Relaxed point defects in AgMgInSe3 (Cm)

Each is one defect in a periodic cell, named by the atoms that it adds and removes. Nearby atoms may have rearranged, and its site needn't be the most stable one. Unless it was free, the lattice is the bulk crystal's, which may come from another functional.

One Se vacancy (Ag8In8Mg8Se23, charge +2), loosely relaxed in r2SCAN+rVV10:
47
Lattice="2.5963 8.4606 -5.456 2.5963 -8.4606 -5.456 -11.5097 0 -5.411" pbc="T T T"
Mg -2.984 -0.009 -14.484
In -5.668 -2.125 -12.787
In -5.666 2.113 -12.788
In 2.031 0.002 -11.87
Se -6.281 -4.242 -11.356
Se -6.279 4.228 -11.357
Se -6.232 -0.006 -11.339
Se 0.756 -2.149 -11.234
Se 0.757 2.152 -11.232
Ag -8.854 -4.233 -10.754
Ag -1.915 -2.232 -10.8
Ag -1.918 2.237 -10.804
Ag -8.852 4.221 -10.754
Se 4.499 -2.082 -9.555
Se -2.527 0.003 -9.578
Se 4.499 2.072 -9.554
Se -2.569 -4.374 -9.452
Se -2.571 4.378 -9.451
Mg -5.076 -4.224 -9.077
Mg -4.995 -0.007 -9.072
Mg -5.077 4.208 -9.076
Mg 2.042 -2.216 -8.948
Mg 2.042 2.219 -8.947
Se 1.37 0.001 -7.87
Se -5.755 -2.098 -7.825
Se -5.753 2.082 -7.82
Se -5.679 -6.328 -7.739
Se 1.409 -4.305 -7.683
Se 1.408 4.309 -7.681
Se -5.682 6.312 -7.736
In -1.13 -4.279 -7.353
In -8.305 -2.131 -7.367
In -1.171 0.001 -7.436
In -8.303 2.12 -7.366
In -1.131 4.279 -7.354
Se -1.725 -2.122 -5.947
Se -9.014 -0.006 -5.941
Se -1.725 2.124 -5.946
Ag -4.24 -2.592 -5.837
Ag -4.241 2.589 -5.834
Ag 2.671 -0.006 -5.615
Se 1.937 -2.056 -4.147
Se 1.939 2.045 -4.146
Mg -0.517 -2.201 -3.667
Mg -0.514 2.203 -3.666
Se -1.302 0.002 -2.625
Ag -0.239 -0.005 -0.204

One Se vacancy (Ag8In8Mg8Se23, charge -2), relaxed in r2SCAN+rVV10:
47
Lattice="2.5963 8.4606 -5.456 2.5963 -8.4606 -5.456 -11.5097 0 -5.411" pbc="T T T"
In -5.6 -2.124 -12.753
In -5.596 2.116 -12.761
Se -6.182 -4.275 -11.3
Se -6.213 0.001 -11.271
Se -6.183 4.262 -11.302
Ag -8.824 -4.309 -11.003
Ag -8.826 4.31 -11.002
Ag -1.761 -2.254 -10.918
Ag -1.761 2.252 -10.919
Ag -8.879 0.001 -10.847
Ag 5.079 -0.002 -10.84
Se -2.471 -4.482 -9.565
Se -2.466 -0.002 -9.579
Se -2.477 4.473 -9.565
Se -9.484 -2.201 -9.54
Se 4.506 -2.155 -9.483
Se -9.488 2.198 -9.54
Se 4.505 2.151 -9.486
Mg 1.982 -2.112 -9.142
Mg 1.983 2.106 -9.132
Mg -4.942 -4.244 -8.988
Mg -4.938 -0.004 -8.988
Mg -4.946 4.234 -8.986
Se 1.345 -4.243 -7.86
Se 1.345 4.24 -7.858
Se -5.648 -6.428 -7.82
Se 1.365 -0.004 -7.786
Se -5.654 6.416 -7.817
Se -5.566 -2.111 -7.64
Se -5.568 2.1 -7.632
In -1.215 -4.267 -7.308
In -8.154 -2.094 -7.348
In -1.201 0 -7.345
In -8.159 2.082 -7.35
In -1.217 4.266 -7.31
Se -1.749 -6.436 -5.98
Se -9.027 -0.007 -5.997
Se -1.75 6.442 -5.99
Se -1.893 -2.112 -5.913
Se -1.894 2.11 -5.912
Ag -5.252 -1.361 -4.745
Ag -5.241 1.344 -4.747
Mg -7.507 -0.011 -3.88
Mg -0.489 -2.091 -3.682
Mg -0.493 2.085 -3.681
In -3.787 0.014 -2.609
Se -1.054 -0.003 -2.362

One Se vacancy (Ag8In8Mg8Se23, charge +1, atomic moments summing to 0.7 μB), relaxed in r2SCAN+rVV10:
47
Lattice="2.5963 8.4606 -5.456 2.5963 -8.4606 -5.456 -11.5097 0 -5.411" pbc="T T T"
Mg -2.998 -0.007 -14.485
In -5.705 -2.129 -12.782
In -5.702 2.12 -12.78
In 2.222 -0.005 -11.468
Se -6.285 -4.259 -11.35
Se 0.683 -2.222 -11.263
Se -6.259 -0.004 -11.324
Se 0.686 2.214 -11.265
Se -6.285 4.25 -11.349
Ag -8.875 -4.278 -10.8
Ag -1.93 -2.244 -10.805
Ag -1.926 2.247 -10.805
Ag -8.875 4.278 -10.798
Se -2.522 0.001 -9.576
Se 4.488 -2.055 -9.546
Se 4.491 2.056 -9.544
Se -2.585 -4.386 -9.449
Se -2.584 4.385 -9.447
Mg -5.074 -4.247 -9.075
Mg -4.982 -0.005 -9.081
Mg -5.073 4.234 -9.073
Mg 1.986 -2.236 -9.023
Mg 1.989 2.232 -9.024
Se 1.373 -0.002 -7.879
Se -5.724 -2.106 -7.828
Se -5.72 2.094 -7.823
Se -5.717 -6.337 -7.736
Se 1.397 -4.314 -7.719
Se 1.398 4.31 -7.719
Se -5.72 6.324 -7.736
In -8.277 -2.15 -7.404
In -1.162 -0.002 -7.427
In -8.274 2.141 -7.403
In -1.147 -4.293 -7.338
In -1.145 4.288 -7.337
Se -8.916 -0.004 -5.978
Se -1.696 -2.115 -5.949
Se -1.693 2.109 -5.947
Ag -4.2 -2.624 -5.837
Ag -4.196 2.618 -5.832
Ag 2.623 -0.002 -5.592
Se 1.941 -2.096 -4.164
Se 1.944 2.093 -4.164
Mg -0.522 -2.132 -3.635
Mg -0.518 2.129 -3.633
Se -1.381 -0.002 -2.629
Ag -0.083 0.001 -0.25

One Se vacancy (Ag8In8Mg8Se23, charge -1, atomic moments summing to 0.5 μB), relaxed in r2SCAN+rVV10:
47
Lattice="2.5963 8.4606 -5.456 2.5963 -8.4606 -5.456 -11.5097 0 -5.411" pbc="T T T"
In -5.589 -2.097 -12.805
In -5.585 2.089 -12.805
Se -6.176 -4.212 -11.3
Se -6.214 -0.003 -11.287
Se -6.174 4.203 -11.3
Ag -8.826 -4.261 -10.999
Ag -8.824 4.256 -10.998
Ag -1.787 -2.239 -10.905
Ag -8.875 -0.003 -10.85
Ag 5.075 -0.002 -10.937
Ag -1.785 2.232 -10.907
Se -2.484 -4.467 -9.571
Se -2.494 -0.003 -9.576
Se -2.485 4.459 -9.571
Se -9.527 -2.177 -9.506
Se -9.528 2.171 -9.507
Mg 2.007 -2.084 -9.151
Mg 2.012 2.084 -9.146
Mg -4.949 -4.199 -8.964
Mg -4.966 -0.005 -8.972
Mg -4.949 4.189 -8.962
Se 1.341 -4.212 -7.86
Se 1.341 4.211 -7.858
Se -5.619 -6.414 -7.831
Se 1.359 -0.001 -7.78
Se -5.623 6.403 -7.829
Se -5.589 -2.086 -7.562
Se -5.59 2.076 -7.56
In -1.21 -0.002 -7.353
In -1.218 -4.247 -7.327
In -8.193 -2.115 -7.326
In -8.194 2.106 -7.327
In -1.218 4.247 -7.328
Se -1.767 -6.44 -6.003
Se -1.771 6.442 -6.008
Se -1.935 -2.11 -5.916
Se -8.953 -0.004 -5.924
Se -1.933 2.107 -5.918
Ag -5.006 -1.375 -4.79
Ag -4.995 1.365 -4.794
Se 1.934 -6.315 -4.08
Se 1.931 6.31 -4.082
Mg -7.421 -0.009 -3.821
Mg -0.542 -2.109 -3.685
Mg -0.542 2.107 -3.684
In -3.898 0.004 -2.487
Se -1.208 -0.001 -2.418

One Mg vacancy (Ag8In8Mg7Se24, charge -2), relaxed in r2SCAN+rVV10:
47
Lattice="2.5963 8.4606 -5.456 2.5963 -8.4606 -5.456 -11.5097 0 -5.411" pbc="T T T"
In -5.528 -2.135 -12.797
In -5.528 2.138 -12.797
Se -6.239 -4.235 -11.321
Se -6.242 0.001 -11.336
Se -6.24 4.238 -11.321
Ag -1.92 -2.141 -11.06
Ag -1.919 2.155 -11.062
Ag -8.864 -4.267 -10.866
Ag -8.861 0.001 -10.865
Ag -8.864 4.274 -10.864
Se -2.523 0.006 -9.555
Se -2.543 -4.222 -9.543
Se -9.577 -2.128 -9.466
Se 4.527 -2.066 -9.518
Se -9.577 2.131 -9.468
Se 4.526 2.073 -9.518
Se -2.543 4.232 -9.543
Mg 2.046 -2.11 -9.08
Mg 2.044 2.113 -9.081
Mg -5.046 -4.308 -8.983
Mg -5.018 0.001 -9.046
Mg -5.046 4.311 -8.983
Se -5.671 -6.502 -7.915
Se -5.67 6.504 -7.916
Se 1.343 -4.222 -7.786
Se -5.69 -2.127 -7.773
Se 1.339 0.002 -7.78
Se -5.69 2.129 -7.773
Se 1.343 4.224 -7.785
In -1.231 -4.243 -7.365
In -1.229 0.001 -7.37
In -1.231 4.245 -7.365
In -8.253 -2.026 -7.259
In -8.254 2.028 -7.26
Se -1.807 -6.358 -5.896
Se -1.828 -2.113 -5.878
Se -1.829 2.115 -5.879
Se -1.808 6.36 -5.895
Se -8.663 0.001 -5.698
Ag -11.277 0.005 -5.471
Ag -4.477 -1.947 -5.373
Ag -4.479 1.96 -5.371
Se -5.438 0.004 -3.973
Mg -0.555 -2.103 -3.597
Mg -0.555 2.104 -3.597
Se -1.243 0.001 -2.299
In -3.856 -0.001 -2.042

One Mg vacancy (Ag8In8Mg7Se24, charge -1, atomic moments summing to 0.7 μB), relaxed in r2SCAN+rVV10:
47
Lattice="2.5963 8.4606 -5.456 2.5963 -8.4606 -5.456 -11.5097 0 -5.411" pbc="T T T"
Se -6.969 -2.067 -14.943
Se -6.969 2.074 -14.942
In -5.535 -2.125 -12.799
In -5.535 2.124 -12.798
Se -6.24 -4.23 -11.334
Se -6.246 -0.001 -11.337
Se -6.241 4.229 -11.333
Ag -1.946 -2.159 -11.031
Ag -1.942 2.166 -11.033
Ag -8.866 -4.261 -10.868
Ag -8.867 0 -10.864
Ag -8.867 4.266 -10.865
Se -2.54 -4.268 -9.551
Se -2.511 0.003 -9.556
Se -2.54 4.274 -9.552
Se -9.569 -2.128 -9.468
Se -9.568 2.13 -9.469
Mg 2.055 -2.105 -9.088
Mg -5.02 0.001 -9.054
Mg 2.055 2.114 -9.087
Mg -5.063 -4.301 -8.999
Mg -5.062 4.305 -8.999
Se -5.659 -6.492 -7.897
Se -5.658 6.497 -7.897
Se 1.351 -4.216 -7.791
Se -5.678 -2.123 -7.765
Se 1.355 0.004 -7.786
Se -5.678 2.126 -7.766
Se 1.351 4.223 -7.789
In -1.211 -4.241 -7.358
In -1.202 0.002 -7.367
In -1.212 4.246 -7.358
In -8.252 -2.03 -7.259
In -8.253 2.028 -7.26
Se -1.825 -6.351 -5.899
Se -1.838 -2.11 -5.886
Se -1.837 2.114 -5.887
Se -1.828 6.355 -5.899
Se -8.67 -0.001 -5.702
Ag -11.288 0.004 -5.478
Ag -4.489 -1.921 -5.363
Ag -4.489 1.931 -5.364
Se -5.475 0.006 -3.951
Mg -0.549 -2.103 -3.601
Mg -0.548 2.109 -3.601
Se -1.25 0.003 -2.31
In -3.848 0.001 -2.007

One In vacancy (Ag8In7Mg8Se24, charge -3), relaxed in r2SCAN+rVV10:
47
Lattice="2.5963 8.4606 -5.456 2.5963 -8.4606 -5.456 -11.5097 0 -5.411" pbc="T T T"
In -5.639 -2.111 -12.821
In -5.641 2.109 -12.821
Se -6.249 -4.238 -11.319
Se -6.253 -0.001 -11.3
Se -6.251 4.235 -11.319
Ag -1.643 -2.141 -10.895
Ag -1.643 2.146 -10.901
Se -2.507 -4.224 -9.514
Se 4.488 -2.034 -9.538
Se -2.524 0.001 -9.522
Se 4.486 2.038 -9.539
Se -2.508 4.223 -9.514
Mg 1.93 -2.153 -9.161
Mg 1.928 2.149 -9.161
Mg -4.968 -4.271 -9.03
Mg -4.988 -0.001 -9.016
Mg -4.97 4.267 -9.028
Se -5.681 -6.38 -7.753
Se 1.347 -4.243 -7.806
Se -5.696 -2.138 -7.771
Se 1.342 -0.002 -7.807
Se -5.694 2.134 -7.767
Se 1.345 4.239 -7.806
Se -5.679 6.377 -7.752
In -1.23 -4.357 -7.268
In -8.256 -2.099 -7.347
In -1.217 -0.002 -7.318
In -8.255 2.095 -7.347
In -1.233 4.351 -7.267
Se -1.713 -6.491 -5.979
Se -1.714 6.482 -5.978
Se -1.816 -2.139 -5.896
Se -1.816 2.133 -5.895
Se -8.859 -0.002 -5.85
Ag 2.597 -4.301 -5.481
Ag 2.594 0 -5.47
Ag 2.594 4.305 -5.48
Ag -4.501 -1.929 -5.366
Ag -4.504 1.926 -5.358
Se 1.893 -2.148 -4.089
Se 1.895 2.149 -4.09
Se -4.96 -0.005 -3.757
Mg -7.396 -0.001 -3.645
Mg -0.629 -1.993 -3.538
Mg -0.627 1.989 -3.54
Se -1.528 -0.001 -2.392
Ag -0.063 0.004 -0.3

One In vacancy (Ag8In7Mg8Se24, charge -2, atomic moments summing to 0.7 μB), relaxed in r2SCAN+rVV10:
47
Lattice="2.5963 8.4606 -5.456 2.5963 -8.4606 -5.456 -11.5097 0 -5.411" pbc="T T T"
In -5.652 -2.11 -12.831
In -5.651 2.105 -12.832
Se -6.252 -4.232 -11.326
Se -6.262 -0.003 -11.317
Se -6.252 4.227 -11.326
Ag -1.661 -2.191 -10.861
Ag -1.659 2.182 -10.866
Se 4.494 -2.04 -9.556
Se 4.493 2.043 -9.556
Se -2.496 -4.341 -9.527
Se -2.521 -0.004 -9.545
Se -2.495 4.334 -9.534
Mg 1.944 -2.138 -9.169
Mg 1.945 2.142 -9.163
Mg -4.985 -4.275 -9.039
Mg -4.993 -0.005 -9.048
Mg -4.982 4.264 -9.041
Se 1.349 -4.232 -7.817
Se -5.682 -2.131 -7.766
Se 1.352 0 -7.81
Se -5.683 2.12 -7.767
Se 1.35 4.236 -7.813
Se -5.677 -6.368 -7.733
Se -5.677 6.355 -7.732
In -1.206 -4.353 -7.254
In -8.261 -2.106 -7.349
In -1.198 -0.003 -7.346
In -8.262 2.101 -7.35
In -1.207 4.352 -7.263
Se -1.737 -6.476 -5.975
Se -1.742 6.476 -5.983
Se -1.832 -2.125 -5.912
Se -1.824 2.125 -5.914
Se -8.841 -0.002 -5.848
Ag 2.595 -4.291 -5.485
Ag 2.596 0 -5.471
Ag 2.596 4.296 -5.482
Ag -4.526 -1.844 -5.355
Ag -4.51 1.855 -5.363
Se 1.898 -2.145 -4.092
Se 1.898 2.146 -4.094
Se -4.952 0.009 -3.657
Mg -7.453 -0.008 -3.598
Mg -0.622 -1.994 -3.543
Mg -0.622 1.996 -3.542
Se -1.504 0.001 -2.383
Ag -0.042 0.001 -0.281

One interstitial Se atom (Ag8In8Mg8Se25, charge -2), loosely relaxed in r2SCAN+rVV10:
49
Lattice="2.5963 8.4606 -5.456 2.5963 -8.4606 -5.456 -11.5097 0 -5.411" pbc="T T T"
Ag -6.253 -0.04 -16.221
Se -6.984 2.115 -14.894
Mg -2.524 -0.035 -14.495
In -5.564 -2.437 -13.046
In -5.807 2.111 -12.583
Se -6.111 -0.46 -11.626
Se -6.097 4.685 -11.625
Se -6.256 -4.336 -11.359
Se 0.753 2.113 -11.31
Se 0.721 -2.226 -11.25
Ag -1.974 -2.137 -10.986
Ag -8.768 0.286 -11.014
Ag -1.899 2.115 -10.998
Ag -8.743 3.954 -11.022
Ag -8.848 -4.19 -10.765
Se -6.685 2.113 -10.071
Se -2.582 0.01 -9.57
Se -2.58 4.22 -9.57
Se -2.588 -4.149 -9.371
Mg -5.118 0.294 -9.146
Mg 2.048 2.114 -9.079
Mg -5.116 3.931 -9.142
Mg -5.12 -4.202 -9.037
Mg 2.098 -2.183 -9.025
Se -5.599 -1.927 -7.932
Se 1.335 -0.016 -7.857
Se 1.335 4.24 -7.853
Se -5.6 6.153 -7.93
Se -5.826 -6.349 -7.8
Se 1.266 -4.194 -7.659
In -8.158 -1.797 -7.591
In -1.233 0 -7.409
In -8.046 2.114 -7.42
In -1.234 4.225 -7.408
In -1.274 -4.143 -7.213
In -1.275 8.37 -7.213
Se -5.412 2.113 -7.147
Se -8.853 0.102 -5.905
Se -1.742 2.112 -5.886
Se -1.875 -2.008 -5.794
Ag -4.57 -2.095 -5.532
Ag -4.18 2.114 -4.865
Se 1.911 -1.902 -4.293
Se 1.914 6.131 -4.295
Se -5.185 -0.085 -3.915
Se 1.626 2.123 -3.885
Mg -0.501 -2.054 -3.568
Mg -0.801 2.112 -3.45
Se -1.331 -0.042 -2.204

One interstitial Se atom (Ag8In8Mg8Se25, charge -1, atomic moments summing to 0.7 μB), relaxed in r2SCAN+rVV10:
49
Lattice="2.5963 8.4606 -5.456 2.5963 -8.4606 -5.456 -11.5097 0 -5.411" pbc="T T T"
In -5.663 -2.289 -13.041
In -5.712 2.113 -12.718
Se -6.183 -0.26 -11.576
Se -6.179 4.488 -11.577
Se -6.281 -4.255 -11.386
Se 0.748 2.113 -11.331
Ag -1.943 -2.117 -11.01
Ag -8.791 0.358 -11.012
Ag -1.891 2.115 -10.978
Ag -8.784 3.865 -11.009
Ag -8.897 -4.175 -10.816
Ag -8.898 8.403 -10.816
Se -6.576 2.116 -9.651
Se -2.57 0.002 -9.568
Se 4.529 2.114 -9.552
Se -2.569 4.229 -9.57
Se -2.573 -4.128 -9.413
Mg -5.098 -4.202 -9.088
Mg 2.074 -2.173 -9.066
Mg 2.05 2.114 -9.101
Mg -5.097 8.43 -9.087
Mg -5.045 0.2 -9.008
Mg -5.044 4.03 -9.008
Se -5.686 -2.008 -7.899
Se 1.355 -0.014 -7.866
Se 1.355 4.239 -7.861
Se -5.687 6.237 -7.897
Se -5.747 -6.347 -7.832
Se 1.269 -4.203 -7.72
In -8.258 -1.944 -7.586
In -1.205 -0.011 -7.418
In -1.206 4.237 -7.419
In -8.093 2.113 -7.347
In -1.262 -4.16 -7.244
In -1.263 8.385 -7.244
Se -5.387 2.114 -7.014
Se -8.877 0.021 -5.929
Se -1.74 2.113 -5.931
Se -1.874 -2.027 -5.836
Se -1.876 6.252 -5.836
Ag -4.538 -2.113 -5.556
Ag -4.099 2.115 -4.738
Se 1.894 -1.901 -4.323
Se 1.896 6.126 -4.324
Se -5.17 -0.104 -3.958
Se 1.648 2.112 -3.902
Mg -0.523 -2.063 -3.607
Mg -0.785 2.112 -3.518
Se -1.329 -0.032 -2.263

One interstitial Ag atom (Ag9In8Mg8Se24, charge +1), relaxed in r2SCAN+rVV10:
49
Lattice="2.5963 8.4606 -5.456 2.5963 -8.4606 -5.456 -11.5097 0 -5.411" pbc="T T T"
Se -6.954 1.939 -14.939
In -5.649 -2.154 -12.798
In -5.532 2.008 -12.753
Se -6.275 -4.233 -11.296
Se -6.227 -0.049 -11.296
Se -6.111 4.227 -11.305
Ag -8.789 4.228 -11.064
Ag -8.822 0.204 -10.991
Ag -8.9 -4.231 -10.85
Ag -1.804 -2.116 -10.91
Ag -1.798 2.121 -10.88
Se -2.507 -4.231 -9.535
Se -9.552 -1.943 -9.48
Se -2.512 0.002 -9.535
Se -2.543 4.231 -9.525
Mg -4.979 -4.233 -9.051
Mg 2.056 -2.149 -9.058
Mg 1.996 2.033 -9.096
Mg -4.973 0.007 -9.02
Mg -4.973 8.448 -9.019
Mg -4.991 4.228 -8.936
Ag -10.134 -4.235 -8.262
Se 1.262 4.228 -7.894
Se -5.616 -6.349 -7.763
Se 1.369 -4.232 -7.752
Se -5.616 -2.117 -7.763
Se 1.35 -0.042 -7.796
Se -5.697 2.1 -7.749
Se -5.697 6.355 -7.749
In -1.189 -4.232 -7.366
In -1.204 -0.004 -7.364
In -8.128 -2.014 -7.297
In -8.245 2.148 -7.342
In -1.3 4.228 -7.316
Se -1.795 -6.348 -5.909
Se -1.793 -2.116 -5.909
Se -1.787 2.097 -5.871
Se -1.787 6.36 -5.872
Se -8.822 0.043 -5.839
Ag -11.418 -0.211 -5.535
Ag -4.402 2.113 -5.453
Ag -4.39 -2.122 -5.427
Se -5.109 -0.005 -4.079
Se 1.94 2.194 -4.104
Se 1.939 6.261 -4.104
Mg -0.602 -2.038 -3.638
Mg -0.539 2.145 -3.602
Se -1.247 0.039 -2.34
In -3.801 0.001 -1.908

One interstitial Mg atom (Ag8In8Mg9Se24, charge +2), relaxed in r2SCAN+rVV10:
49
Lattice="2.5963 8.4606 -5.456 2.5963 -8.4606 -5.456 -11.5097 0 -5.411" pbc="T T T"
In -5.641 -2.168 -12.808
In -5.501 1.921 -12.701
Se -6.21 4.229 -11.396
Se -6.285 -4.231 -11.306
Se -6.263 -0.097 -11.269
Ag -8.891 -4.226 -10.867
Ag -1.806 -2.134 -10.936
Ag -8.868 0.058 -10.92
Ag -1.824 2.108 -10.882
Se 4.522 -2.113 -9.557
Se -2.518 -0.018 -9.562
Se -2.529 -4.23 -9.549
Se -2.537 4.23 -9.541
Se 4.471 2.086 -9.417
Mg -4.998 -4.23 -9.06
Mg 2.04 -2.158 -9.059
Mg 1.866 1.952 -9.113
Mg -4.965 0.017 -9.016
Mg -5.003 4.23 -8.992
Mg -4.965 8.445 -9.016
Mg 3.891 4.23 -8.182
Se 1.319 4.227 -7.893
Se -5.625 -6.352 -7.765
Se -5.627 -2.108 -7.767
Se 1.327 -0.085 -7.75
Se -5.698 2.119 -7.777
Se -5.696 6.342 -7.776
Se 1.361 -4.233 -7.746
In -1.201 -4.233 -7.39
In -1.235 -0.014 -7.382
In -8.238 2.165 -7.349
In -1.333 4.228 -7.314
In -8.1 -1.922 -7.244
Se -1.835 -6.344 -5.934
Se -1.838 -2.123 -5.935
Se -1.784 2.097 -5.885
Se -1.784 6.359 -5.885
Se -8.862 0.094 -5.812
Ag -11.468 -0.056 -5.464
Ag -4.403 2.135 -5.481
Ag 2.598 4.229 -5.504
Ag -4.424 -2.109 -5.428
Se -5.115 0.018 -4.108
Se 1.926 2.111 -4.099
Se 1.871 -2.085 -3.96
Mg -0.735 -1.959 -3.658
Mg -0.556 2.152 -3.602
Se -1.271 0.079 -2.295
In -3.833 0.009 -1.927

One interstitial Mg atom (Ag8In8Mg9Se24, charge +1, atomic moments summing to 0.7 μB), relaxed in r2SCAN+rVV10:
49
Lattice="2.5963 8.4606 -5.456 2.5963 -8.4606 -5.456 -11.5097 0 -5.411" pbc="T T T"
In -5.637 -2.196 -12.808
In -5.531 1.858 -12.582
Se -6.199 4.24 -11.385
Se -6.272 -4.238 -11.307
Se -6.305 -0.262 -11.2
Ag -1.812 -2.118 -10.954
Ag -8.879 -4.224 -10.876
Ag -8.881 0.043 -10.916
Ag -1.852 2.141 -10.892
Ag -8.868 4.23 -10.924
Se -2.518 -4.226 -9.573
Se -2.514 0 -9.572
Se -2.542 4.244 -9.518
Se 4.475 2.1 -9.422
Mg -4.989 -4.241 -9.054
Mg 2.046 -2.146 -9.059
Mg 1.906 1.971 -9.145
Mg -4.974 -8.442 -9.013
Mg -4.964 -0.031 -9.009
Mg -5.025 4.227 -9.022
Mg -10.155 -4.232 -8.12
Se 1.333 4.225 -7.897
Se -5.626 -6.344 -7.769
Se 1.361 -4.233 -7.77
Se -5.631 -2.132 -7.776
Se 1.33 -0.062 -7.768
Se -5.692 2.105 -7.8
Se -5.693 6.346 -7.797
In -1.201 -4.233 -7.407
In -1.23 -0.015 -7.394
In -8.234 2.185 -7.356
In -1.304 4.229 -7.312
In -8.127 -1.86 -7.134
Se -1.848 -6.339 -5.947
Se -1.844 -2.125 -5.949
Se -1.782 2.092 -5.889
Se -1.78 6.365 -5.887
Se -8.91 0.246 -5.752
Ag -4.445 -2.117 -5.452
Ag -4.41 2.128 -5.5
Se -5.119 0.01 -4.119
Se 1.923 2.116 -4.107
Se 1.925 6.34 -4.104
Se 1.872 -2.095 -3.959
Mg -0.701 -1.978 -3.683
Mg -0.552 2.14 -3.604
Se -1.276 0.058 -2.314
In -3.838 0.013 -1.94
Ag 0.017 -0.042 -0.046

One interstitial In atom (Ag8In9Mg8Se24, charge +3), loosely relaxed in r2SCAN+rVV10:
49
Lattice="2.5963 8.4606 -5.456 2.5963 -8.4606 -5.456 -11.5097 0 -5.411" pbc="T T T"
Se -7.005 1.977 -14.822
In -5.619 -2.187 -12.811
In -5.407 1.86 -12.672
Se -6.121 4.228 -11.423
Se -6.263 -4.232 -11.293
Se -6.234 -0.127 -11.253
Ag -1.781 -2.145 -10.952
Ag -8.808 0.195 -10.986
Ag -8.853 -4.223 -10.878
Ag -1.799 2.099 -10.861
Se -2.495 -4.233 -9.565
Se -2.488 -0.031 -9.578
Se -2.528 4.231 -9.557
Se -9.604 -1.978 -9.364
Mg -4.954 -4.233 -9.064
Mg 2.055 -2.178 -9.059
Mg 1.836 1.901 -9.136
Mg -4.92 0.014 -9.004
Mg -4.975 4.229 -8.931
Se 1.275 4.227 -7.961
Se -5.56 -6.35 -7.76
Se -5.56 -2.115 -7.76
Se -5.684 2.106 -7.778
Se -5.684 6.351 -7.778
Se 1.375 -4.234 -7.726
Se 1.339 -0.114 -7.745
In -1.19 -4.235 -7.4
In -1.227 -0.024 -7.394
In -8.215 2.182 -7.355
In -1.432 4.225 -7.278
In -8.005 -1.863 -7.214
Se -1.826 -2.127 -5.951
Se -1.827 -6.343 -5.95
Se -1.766 2.077 -5.879
Se -1.767 6.373 -5.878
Se -8.832 0.123 -5.799
Ag 2.649 4.229 -5.603
Ag -11.406 -0.196 -5.531
Ag -4.376 2.142 -5.497
Ag -4.393 -2.098 -5.405
Se -5.087 0.03 -4.122
Se 1.945 2.154 -4.111
Se 1.947 6.305 -4.112
Mg -0.763 -1.907 -3.679
Mg -0.542 2.171 -3.602
Mg -7.519 -0.017 -3.55
In 1.312 -4.232 -2.808
Se -1.261 0.107 -2.289
In -3.827 0.013 -1.938

One interstitial In atom (Ag8In9Mg8Se24, charge +1), loosely relaxed in r2SCAN+rVV10:
49
Lattice="2.5963 8.4606 -5.456 2.5963 -8.4606 -5.456 -11.5097 0 -5.411" pbc="T T T"
In -5.582 -2.162 -12.805
In -5.541 2.06 -12.847
Se -6.184 -4.244 -11.315
Se -6.218 -0.086 -11.342
Se -6.144 4.251 -11.341
Ag -8.778 -4.429 -11.102
Ag -1.794 2.112 -10.964
Ag -8.814 4.603 -10.978
Ag -1.807 -2.122 -10.907
Se -2.52 -4.261 -9.596
Se -2.503 0.013 -9.579
Se -2.513 4.18 -9.551
Se -9.564 -2.428 -9.489
Se 4.529 -1.96 -9.517
Mg 1.973 2.036 -9.255
Mg 2.046 -2.132 -9.098
Mg -4.964 -0.045 -9.092
Mg -4.968 -4.233 -9.043
Mg -4.971 4.221 -9.039
Se 1.319 -4.224 -7.854
Se 1.31 4.188 -7.868
Se -5.624 -6.381 -7.828
Se -5.629 -2.125 -7.79
Se 1.316 -0.057 -7.781
Se -5.651 2.076 -7.831
Se -5.643 6.32 -7.784
In -1.219 -4.211 -7.425
In -8.159 -2.126 -7.364
In -1.248 -0.037 -7.386
In -1.232 4.222 -7.369
In -8.138 2.091 -7.236
In 3.067 1.961 -6.459
Se -1.807 -6.38 -6.03
Se -1.815 -2.145 -5.914
Se -8.828 -0.046 -5.899
Se -1.776 2.089 -5.918
Se -1.791 6.336 -5.912
Ag -11.431 0.092 -5.558
Ag -4.424 -2.159 -5.451
Ag -4.387 2.095 -5.516
Ag 2.106 -0.043 -4.764
Se 1.933 -6.356 -4.128
Se -5.122 -0.013 -4.148
Se 1.828 2.36 -3.881
Mg -0.546 -2.173 -3.667
Mg -7.579 -0.057 -3.621
Mg -0.693 2.079 -3.589
Se -1.243 -0.082 -2.392
In -3.802 -0.067 -1.989

One interstitial In atom (Ag8In9Mg8Se24, charge +2, atomic moments summing to 0.7 μB), relaxed in r2SCAN+rVV10:
49
Lattice="2.5963 8.4606 -5.456 2.5963 -8.4606 -5.456 -11.5097 0 -5.411" pbc="T T T"
Se -7.033 2.103 -14.765
In -5.628 -2.149 -12.861
In -5.292 2.156 -12.822
In -8.359 1.754 -11.971
Se -6.163 0.038 -11.398
Se -6.246 -4.218 -11.341
Se -6.101 4.221 -11.327
Ag -8.836 -4.499 -11.001
Ag -1.752 -2.07 -10.995
Ag -8.747 4.347 -10.996
Ag -1.821 2.1 -10.855
Se -2.483 -4.178 -9.638
Se -2.51 -0.027 -9.543
Se -2.508 4.223 -9.536
Mg 1.864 2.085 -9.345
Mg -4.934 -4.149 -9.109
Mg 2.087 -2.161 -9.097
Mg -4.984 0.009 -9.05
Mg -4.961 4.26 -8.985
Se -5.428 -6.328 -7.857
Se 1.353 -4.231 -7.81
Se -5.692 -2.096 -7.815
Se 1.328 -0.009 -7.824
Se -5.661 2.117 -7.795
Se 1.309 4.121 -7.837
Se -5.684 6.38 -7.79
In -1.205 -4.194 -7.458
In -8.218 -2.089 -7.349
In -1.28 -0.02 -7.331
In -1.246 4.212 -7.34
In -8.155 2.108 -7.249
Se -1.858 -6.374 -6.112
Se -1.769 -2.155 -5.89
Se -8.903 -0.002 -5.895
Se -1.829 2.095 -5.889
Se -1.75 6.352 -5.905
Ag -4.375 -2.208 -5.557
Ag 2.583 -8.336 -5.444
Ag -4.456 2.092 -5.44
Ag 1.885 -0.089 -4.854
Se -5.09 -0.091 -4.186
Se 1.962 6.362 -4.167
Se 1.901 -2.439 -4.061
Se 1.856 2.299 -3.965
Mg -7.548 -0.042 -3.675
Mg -0.579 -2.184 -3.586
Mg -0.685 2.091 -3.596
Se -1.205 -0.049 -2.333
In -3.78 -0.073 -2.023
